Relaxed structures from a DFT study of the gas-phase reaction MoCl5 + cyclo[OSiH2OSiH2] → Mo(OSiH2OSiH2Cl)Cl4; second reactant: a molecular model of a siloxane ring of two Si, surface modeled: silica

They can include metastable forms and fragments. Learned potentials proposed many of the starting structures.

A free molecule (5 Cl, 4 H, 1 Mo, 2 O and 2 Si atoms, doublet), relaxed in ωB97X-D3(BJ):
14
pbc="F F F"
Mo -0.424 1.67 1.308
Cl -0.315 3.904 1.162
Cl 1.374 1.592 -0.15
Cl -1.929 1.932 3.005
Cl 0.805 0.415 2.705
O -1.495 0.827 0.179
Si -1.26 -0.305 -1.066
H -0.736 0.455 -2.211
H -2.593 -0.894 -1.276
O -0.235 -1.426 -0.518
Si 1.313 -1.963 -0.616
H 1.266 -3.437 -0.625
H 2.115 -1.427 0.494
Cl 2.115 -1.344 -2.391

The reactants' complex (5 Cl, 4 H, 1 Mo, 2 O and 2 Si atoms, doublet), relaxed in ωB97X-D3(BJ):
14
pbc="F F F"
Mo 0.779 1.422 0.894
Cl 2.641 0.183 0.333
Cl 0.82 2.341 -1.202
Cl 0.496 0.063 2.714
Cl -1.453 1.982 1.042
Cl 1.699 3.104 1.942
O -0.126 -0.23 -0.142
Si 0.486 -1.629 -0.912
H 1.113 -2.569 0.029
H 1.29 -1.319 -2.103
O -1.101 -2.009 -1.266
Si -1.737 -0.655 -0.526
H -2.365 0.282 -1.468
H -2.543 -0.967 0.664
